Relaxed structures from a DFT study of Fe on Ga's site at the Ga core of the 90° Shockley partial in GaAs (F-43m)

They can include metastable forms and reference structures, such as a clean host or a free molecule. Learned potentials proposed many of the starting structures, and made any amorphous part.

The defect in the dipole's cell (As288FeGa287, charge -1, net moment 4 μB), relaxed in r2SCAN:
576
Lattice="19.6274 -19.6999 0.0151 21.968 19.6999 -0.0305 0 0 16.0337" pbc="T T T"
Ga 22.727 -15.999 0.01
As 15.681 -13.527 0.01
As 22.626 -13.541 0.007
Ga 18.004 -12.702 0.011
As 10.982 -10.248 0.021
As 17.968 -10.244 0.009
Ga 20.288 -9.429 0.006
As 20.32 -6.972 0.008
As 27.2 -6.994 0
Ga 22.637 -6.153 0.003
Ga 29.503 -6.204 0.019
Ga 8.588 -6.12 0.015
As 8.48 -3.667 0.004
As 15.802 -3.66 0.039
As 22.76 -3.692 0.004
As 29.56 -3.745 0.013
Ga 3.807 -2.867 0.012
Ga 18.151 -2.877 0.001
Ga 25.078 -2.866 -0.006
As 18.531 -0.427 0.012
Ga 1.107 0.415 0.021
As 35.446 2.83 0.003
As 21.142 2.867 -0.003
As 14.367 2.99 -0.007
Ga 23.469 3.704 -0.006
Ga 37.758 3.717 -0.013
Ga 16.644 3.751 0.002
As 30.601 6.107 0.03
As 16.711 6.187 0.005
As 23.58 6.161 -0.002
Ga 19.003 6.991 -0.001
Ga 25.908 6.975 0.002
Ga 32.939 6.966 -0.002
As 12.133 9.405 -0.012
As 19.021 9.438 0.003
As 25.942 9.435 -0.002
Ga 14.427 10.201 0.026
Ga 21.317 10.265 -0.006
Ga 28.268 10.259 0.009
As 21.277 12.72 -0.01
As 28.238 12.721 -0.009
Ga 16.684 13.463 -0.009
Ga 23.58 13.544 -0.013
As 23.468 15.999 -0.023
Ga 18.846 16.8 -0.021
As 3.446 -0.417 0.076
Ga 7.926 0.388 0.058
Ga 30.585 3.622 0.085
As 14.401 12.642 0.068
Ga 31.869 -3.016 0.215
Ga 13.931 0.596 0.308
As 32.427 -0.626 0.723
Ga 11.671 0.587 1.309
As 34.72 -0.614 1.742
As 12.225 -3.585 1.828
Ga 12.146 -6.037 1.935
As 28.789 -0.475 1.949
Ga 24.32 0.422 1.934
As 10.979 2.915 1.895
Ga 8.707 7.003 1.945
As 16.983 -16.813 2.011
Ga 19.29 -15.982 2.014
As 19.172 -13.531 2.011
As 26.049 -13.513 1.988
Ga 14.474 -12.732 2.015
Ga 21.479 -12.713 2.009
As 14.467 -10.252 2.007
As 21.439 -10.259 2.007
As 28.306 -10.264 1.989
Ga 30.615 -9.514 2.002
Ga 9.807 -9.394 2.028
Ga 16.801 -9.411 2.014
Ga 23.741 -9.435 2.007
As 30.604 -7.085 2.008
As 23.767 -6.982 2.005
As 9.81 -6.914 2.013
As 16.831 -6.948 2.016
Ga 26.071 -6.177 2.001
Ga 19.167 -6.142 2.012
As 5.018 -3.671 2.025
As 19.291 -3.684 2.019
As 26.165 -3.719 1.999
Ga 35.103 -3.034 2.008
Ga 21.626 -2.861 2.002
Ga 28.467 -2.933 2.013
Fe 14.614 -2.799 1.979
As 21.969 -0.412 1.985
Ga 17.493 0.44 2.038
Ga 39.272 0.434 1.971
As 4.242 2.868 1.998
As 17.732 2.889 2.006
As 24.635 2.87 1.988
Ga 34.156 3.581 2.008
Ga 6.499 3.745 1.96
Ga 20.027 3.706 2.005
Ga 27.004 3.668 1.998
Ga 13.221 3.809 1.971
As 27.084 6.136 2
As 34.102 6.08 1.994
As 13.272 6.232 2.002
As 20.132 6.16 2.004
Ga 29.431 6.942 2.04
Ga 15.574 6.981 2.011
Ga 22.436 6.99 2.003
As 15.579 9.418 2.026
As 22.471 9.448 2.001
As 29.455 9.425 2.013
Ga 17.868 10.239 2.008
Ga 24.784 10.273 2.001
As 17.828 12.688 2.007
As 24.757 12.733 1.995
Ga 20.113 13.524 1.996
Ga 27.076 13.569 2
As 20.001 15.978 1.983
Ga 22.281 16.817 1.98
As 21.956 19.274 1.984
Ga 32.888 -6.304 2.115
Ga 7.344 -2.801 2.061
As 15.263 -0.441 2.07
Ga 4.654 0.418 2.063
As 31.708 2.774 2.138
As 32.852 -3.872 2.239
As 7.034 -0.345 2.2
Ga 31.032 0.4 2.453
As 11.782 -0.38 3.634
Ga 11.202 -2.775 3.885
As 38.073 -0.428 3.913
Ga 27.643 0.405 3.904
Ga 35.691 0.419 3.879
Ga 9.868 3.79 3.919
As 9.849 6.224 3.942
As 20.442 -16.824 4.016
Ga 22.736 -15.997 4.019
As 15.678 -13.538 4.013
As 22.621 -13.546 4.013
Ga 18.002 -12.711 4.013
Ga 24.913 -12.726 4.006
As 10.983 -10.256 4.024
As 17.971 -10.254 4.01
As 24.866 -10.279 4.007
Ga 27.161 -9.483 3.998
Ga 13.307 -9.365 4.001
Ga 20.29 -9.435 4.011
As 20.324 -6.979 4.008
As 27.157 -7.048 4.005
As 13.324 -6.883 3.97
Ga 29.465 -6.337 4.012
Ga 22.636 -6.154 4.007
Ga 15.682 -6.055 4.018
Ga 8.669 -6.003 4.023
As 29.459 -3.921 4.001
As 36.233 -3.767 4.031
As 22.757 -3.698 4.002
As 15.757 -3.601 3.993
As 8.693 -3.498 4.031
Ga 3.782 -2.88 4.017
Ga 18.129 -2.857 4.028
Ga 25.069 -2.878 3.998
As 3.444 -0.424 4.016
As 25.346 -0.424 3.974
Ga 1.128 0.421 3.994
Ga 14.093 0.384 4.023
Ga 20.866 0.415 4.025
As 28.148 2.829 4.025
As 14.291 2.868 3.962
As 21.157 2.87 4.005
As 35.416 2.862 3.995
As 7.581 2.989 3.988
Ga 16.582 3.684 4.003
Ga 23.484 3.701 3.997
Ga 37.756 3.706 3.977
As 16.682 6.141 4.014
As 23.595 6.164 4.001
Ga 12.139 7.01 4.003
Ga 18.98 6.961 4.007
Ga 25.923 6.988 4.002
Ga 32.942 6.954 4.008
As 12.128 9.439 4.01
As 19.009 9.414 4.008
As 25.966 9.457 4.001
Ga 14.436 10.191 4.038
Ga 21.305 10.251 4.005
Ga 28.297 10.301 4.009
As 21.268 12.707 4
As 28.301 12.783 3.999
Ga 16.684 13.482 4.019
Ga 23.569 13.532 3.996
As 23.451 15.987 3.986
Ga 18.848 16.82 3.98
As 18.527 -0.408 4.072
Ga 30.568 3.615 4.132
As 30.597 6.1 4.072
As 14.419 12.622 4.079
Ga 31.667 -3.044 4.242
Ga 8.084 0.597 4.285
As 31.153 -0.639 4.77
Ga 10.33 0.582 5.316
As 28.851 -0.623 5.763
As 34.775 -0.478 5.927
Ga 39.25 0.422 5.927
As 10.946 2.913 5.904
As 16.961 -16.822 6.015
Ga 19.275 -15.995 6.019
As 19.163 -13.54 6.019
As 26.047 -13.51 6.024
Ga 14.511 -12.692 6.017
Ga 21.472 -12.723 6.019
As 21.432 -10.268 6.016
As 28.309 -10.266 6.002
As 14.486 -10.227 6.001
Ga 30.609 -9.488 6.03
Ga 9.819 -9.386 6.027
Ga 16.818 -9.412 6.013
Ga 23.734 -9.446 6.01
As 30.602 -7.057 6.039
As 16.851 -6.957 6.001
As 23.755 -6.996 6.012
As 9.83 -6.898 6.025
Ga 26.058 -6.206 6.011
Ga 19.185 -6.145 6.013
Ga 12.182 -6.043 5.997
As 26.126 -3.759 6.011
As 4.993 -3.701 6.015
As 19.322 -3.692 6.009
As 12.242 -3.561 5.995
Ga 28.423 -3.028 5.985
Ga 21.652 -2.867 6.013
Ga 35.075 -2.942 6.018
Ga 7.304 -2.819 6.008
Ga 14.68 -2.797 6.042
As 21.99 -0.418 6.019
Ga 24.304 0.436 5.999
As 4.238 2.874 6.012
As 17.698 2.862 6.012
As 24.621 2.882 6.01
Ga 6.505 3.748 6.016
Ga 13.236 3.708 5.97
Ga 20.012 3.684 6.004
Ga 26.975 3.699 6.002
Ga 34.235 3.696 6.037
As 20.122 6.145 6.01
As 13.257 6.16 5.993
As 27.077 6.16 6.014
As 34.156 6.158 6.01
Ga 8.712 6.994 5.962
Ga 15.554 6.957 6.019
Ga 22.432 6.975 6.005
Ga 29.42 6.976 6.048
As 15.572 9.4 6.04
As 22.466 9.434 6.007
As 29.457 9.452 6.022
Ga 17.865 10.22 6.013
Ga 24.78 10.257 6.005
As 17.835 12.667 6.011
As 24.746 12.715 5.999
Ga 20.113 13.529 6.002
Ga 27.063 13.545 5.996
As 20.001 15.988 5.989
Ga 22.284 16.826 5.989
As 21.974 19.286 5.963
Ga 32.896 -6.292 6.093
As 6.755 -0.406 6.091
Ga 4.476 0.41 6.053
Ga 17.328 0.412 6.067
As 32.864 -3.858 6.173
As 14.939 -0.337 6.195
As 31.909 2.827 6.152
Ga 32.549 0.445 6.459
As 10.205 -0.393 7.632
Ga 10.825 -2.783 7.897
As 25.508 -0.422 7.94
Ga 27.897 0.418 7.899
Ga 35.928 0.395 7.883
Ga 9.879 3.76 7.923
As 20.433 -16.826 8.025
Ga 22.727 -15.999 8.025
As 15.682 -13.527 8.025
As 22.626 -13.542 8.023
Ga 18.005 -12.706 8.026
Ga 24.91 -12.684 8.016
As 10.983 -10.247 8.036
As 17.971 -10.248 8.021
As 24.88 -10.24 8.016
Ga 13.319 -9.407 8.011
Ga 20.291 -9.433 8.022
Ga 27.183 -9.443 8.006
As 20.325 -6.975 8.021
As 27.201 -6.994 8.016
As 13.358 -6.938 7.985
Ga 22.642 -6.154 8.02
Ga 29.503 -6.204 8.036
Ga 8.598 -6.114 8.03
Ga 15.711 -6.136 8.014
As 36.224 -3.794 8.004
As 8.505 -3.659 8.029
As 15.838 -3.683 8.022
As 22.768 -3.694 8.02
As 29.56 -3.745 8.029
Ga 3.807 -2.867 8.03
Ga 18.195 -2.872 8.019
Ga 25.085 -2.866 8.012
As 18.536 -0.425 8.019
As 38.224 -0.434 7.965
Ga 1.107 0.415 8.037
Ga 20.853 0.417 8.002
As 35.446 2.83 8.02
As 7.633 2.872 7.998
As 21.142 2.869 8.014
As 28.186 2.858 7.984
As 14.361 2.997 8.009
Ga 16.643 3.746 8.016
Ga 23.47 3.706 8.011
Ga 37.759 3.716 8.003
As 30.603 6.109 8.047
As 9.843 6.197 7.962
As 16.71 6.183 8.024
As 23.581 6.162 8.015
Ga 12.139 6.975 7.994
Ga 19.002 6.988 8.016
Ga 25.91 6.977 8.019
Ga 32.94 6.966 8.015
As 12.132 9.407 8.005
As 19.021 9.436 8.02
As 25.946 9.438 8.015
Ga 14.427 10.202 8.044
Ga 21.317 10.264 8.011
Ga 28.272 10.264 8.026
As 21.276 12.719 8.007
As 28.246 12.727 8.009
Ga 16.683 13.464 8.008
Ga 23.579 13.544 8.004
As 23.468 15.999 7.994
Ga 18.845 16.8 7.996
As 3.447 -0.416 8.092
Ga 7.916 0.39 8.072
Ga 30.586 3.624 8.102
As 14.401 12.643 8.086
Ga 31.869 -3.016 8.232
Ga 13.899 0.61 8.278
As 32.427 -0.626 8.74
Ga 11.654 0.598 9.317
As 34.72 -0.614 9.758
As 12.244 -3.567 9.864
As 10.974 2.922 9.911
As 16.983 -16.814 10.027
Ga 19.29 -15.985 10.031
As 19.173 -13.534 10.027
As 26.048 -13.512 10.005
Ga 14.475 -12.738 10.031
Ga 21.48 -12.716 10.025
As 14.469 -10.258 10.024
As 21.442 -10.261 10.023
As 28.306 -10.264 10.006
Ga 30.614 -9.513 10.019
Ga 9.819 -9.383 10.045
Ga 16.806 -9.431 10.029
Ga 23.743 -9.436 10.023
As 30.604 -7.084 10.026
As 16.843 -6.966 10.033
As 23.77 -6.984 10.022
As 9.831 -6.894 10.031
Ga 19.18 -6.153 10.029
Ga 26.074 -6.178 10.018
Ga 12.186 -6.047 9.957
As 5.023 -3.67 10.041
As 19.311 -3.692 10.037
As 26.168 -3.72 10.017
Ga 35.102 -3.034 10.024
Ga 21.645 -2.861 10.02
Ga 28.47 -2.933 10.031
Ga 14.693 -2.814 9.998
As 28.791 -0.475 9.966
As 21.974 -0.411 10.003
Ga 24.326 0.424 9.951
Ga 39.271 0.434 9.987
As 4.241 2.868 10.015
As 17.717 2.866 10.022
As 24.637 2.872 10.005
Ga 34.156 3.58 10.025
Ga 6.498 3.746 9.977
Ga 20.018 3.694 10.021
Ga 27.007 3.671 10.015
Ga 13.216 3.813 9.989
As 27.088 6.14 10.017
As 34.103 6.079 10.011
As 13.27 6.234 10.019
As 20.127 6.152 10.02
Ga 8.707 7.002 9.962
Ga 15.574 6.98 10.028
Ga 22.433 6.986 10.02
As 15.579 9.417 10.043
As 22.469 9.445 10.018
As 29.463 9.435 10.03
Ga 17.867 10.238 10.025
Ga 24.784 10.272 10.018
As 17.827 12.687 10.024
As 24.758 12.732 10.011
Ga 20.111 13.524 10.012
Ga 27.078 13.57 10.016
As 19.999 15.978 10
Ga 22.279 16.817 9.996
As 21.956 19.274 10.001
Ga 32.887 -6.304 10.132
Ga 7.349 -2.796 10.077
As 15.212 -0.401 10.079
Ga 4.652 0.419 10.08
Ga 17.503 0.405 10.051
Ga 29.436 6.948 10.057
As 7.034 -0.342 10.217
As 31.709 2.774 10.155
As 32.851 -3.872 10.256
Ga 31.033 0.399 10.47
As 11.762 -0.366 11.65
Ga 11.205 -2.757 11.934
As 38.073 -0.428 11.93
Ga 27.645 0.405 11.921
Ga 35.691 0.418 11.896
Ga 9.865 3.79 11.941
As 20.441 -16.824 12.034
Ga 22.736 -15.997 12.037
As 15.678 -13.54 12.031
As 22.621 -13.547 12.031
Ga 18.004 -12.718 12.029
Ga 24.913 -12.727 12.024
As 10.983 -10.257 12.042
As 17.975 -10.262 12.028
As 24.866 -10.28 12.025
Ga 27.161 -9.484 12.015
Ga 13.309 -9.38 12.021
Ga 20.293 -9.44 12.028
As 20.329 -6.984 12.029
As 27.158 -7.049 12.023
As 13.326 -6.895 12
Ga 29.465 -6.337 12.029
Ga 22.64 -6.156 12.024
Ga 15.687 -6.107 12.036
Ga 8.676 -6 12.044
As 29.46 -3.921 12.019
As 36.232 -3.767 12.048
As 22.762 -3.7 12.022
As 15.779 -3.643 12.044
As 8.7 -3.494 12.045
Ga 3.779 -2.879 12.031
Ga 18.16 -2.854 12.038
Ga 25.074 -2.878 12.016
As 3.443 -0.423 12.033
As 25.348 -0.424 11.991
Ga 1.128 0.421 12.01
Ga 20.87 0.415 12.042
As 28.149 2.829 12.042
As 14.288 2.864 11.975
As 21.154 2.869 12.022
As 35.416 2.86 12.012
As 7.579 2.99 12.006
Ga 16.582 3.678 12.022
Ga 23.483 3.701 12.013
Ga 37.756 3.703 11.994
As 16.68 6.135 12.03
As 9.848 6.224 11.959
As 23.595 6.163 12.018
Ga 12.138 7.01 12.022
Ga 18.978 6.958 12.024
Ga 25.924 6.988 12.019
Ga 32.942 6.952 12.024
As 12.128 9.439 12.027
As 19.008 9.412 12.024
As 25.968 9.458 12.017
Ga 21.304 10.249 12.022
Ga 28.3 10.303 12.026
As 21.267 12.706 12.016
As 28.305 12.786 12.014
Ga 16.684 13.481 12.036
Ga 23.568 13.532 12.012
As 23.449 15.986 12.001
Ga 18.847 16.82 11.997
As 18.524 -0.408 12.096
Ga 14.062 0.386 12.074
Ga 30.569 3.615 12.149
As 30.597 6.101 12.089
Ga 14.436 10.191 12.055
As 14.419 12.622 12.096
Ga 31.668 -3.044 12.26
Ga 8.078 0.599 12.307
As 31.154 -0.639 12.787
Ga 10.316 0.582 13.352
As 28.851 -0.623 13.78
As 34.776 -0.478 13.944
Ga 39.249 0.422 13.944
As 10.945 2.912 13.924
As 16.96 -16.822 14.032
Ga 19.275 -15.995 14.037
As 19.162 -13.54 14.039
As 26.047 -13.51 14.042
Ga 14.511 -12.695 14.034
Ga 21.472 -12.724 14.037
As 21.432 -10.268 14.036
As 28.309 -10.266 14.02
As 14.486 -10.231 14.022
Ga 30.609 -9.489 14.048
Ga 9.818 -9.387 14.047
Ga 16.82 -9.42 14.028
Ga 23.733 -9.446 14.027
As 16.854 -6.967 14.025
As 23.755 -6.996 14.031
As 9.829 -6.9 14.045
Ga 26.058 -6.206 14.029
Ga 19.183 -6.148 14.03
Ga 12.181 -6.045 14.029
As 26.127 -3.759 14.03
As 4.989 -3.702 14.026
As 19.314 -3.693 14.033
As 12.232 -3.562 14.027
Ga 28.423 -3.027 14.003
Ga 21.647 -2.867 14.027
Ga 35.076 -2.943 14.035
Ga 7.297 -2.818 14.023
As 21.988 -0.419 14.037
Ga 24.302 0.436 14.015
As 4.237 2.874 14.03
As 17.697 2.86 14.031
As 24.62 2.881 14.026
Ga 6.505 3.748 14.036
Ga 13.238 3.7 13.992
Ga 20.011 3.683 14.024
Ga 26.974 3.699 14.019
As 20.122 6.144 14.027
As 13.258 6.154 14.009
As 27.076 6.16 14.03
As 34.156 6.156 14.027
Ga 8.712 6.993 13.981
Ga 15.553 6.955 14.035
Ga 22.431 6.974 14.022
As 22.465 9.433 14.023
As 29.456 9.451 14.038
Ga 17.865 10.219 14.029
Ga 24.78 10.256 14.021
As 17.835 12.666 14.027
As 24.745 12.715 14.014
Ga 20.112 13.529 14.018
Ga 27.062 13.545 14.011
As 20.001 15.988 14.005
Ga 22.284 16.826 14.005
As 21.973 19.286 13.981
As 30.602 -7.057 14.056
Ga 32.896 -6.293 14.11
Ga 14.669 -2.803 14.094
As 6.753 -0.405 14.113
Ga 4.475 0.41 14.071
Ga 17.324 0.41 14.099
Ga 34.235 3.695 14.054
Ga 29.42 6.975 14.065
As 15.572 9.399 14.055
As 32.865 -3.858 14.19
As 14.936 -0.341 14.221
As 31.908 2.826 14.169
Ga 32.549 0.444 14.476
As 10.213 -0.406 15.661
Ga 27.895 0.417 15.916
Ga 35.929 0.395 15.9
Ga 9.881 3.759 15.946
As 20.433 -16.826 16.043
Ga 24.909 -12.684 16.034
As 24.879 -10.24 16.034
Ga 13.316 -9.399 16.03
Ga 27.183 -9.443 16.023
As 13.358 -6.934 16.011
Ga 15.709 -6.098 16.022
As 36.225 -3.794 16.022
Ga 10.801 -2.811 15.951
As 25.505 -0.423 15.957
As 38.224 -0.435 15.982
Ga 20.844 0.415 16.019
As 7.635 2.871 16.016
As 28.184 2.856 16
As 9.844 6.196 15.979
Ga 12.141 6.972 16.011
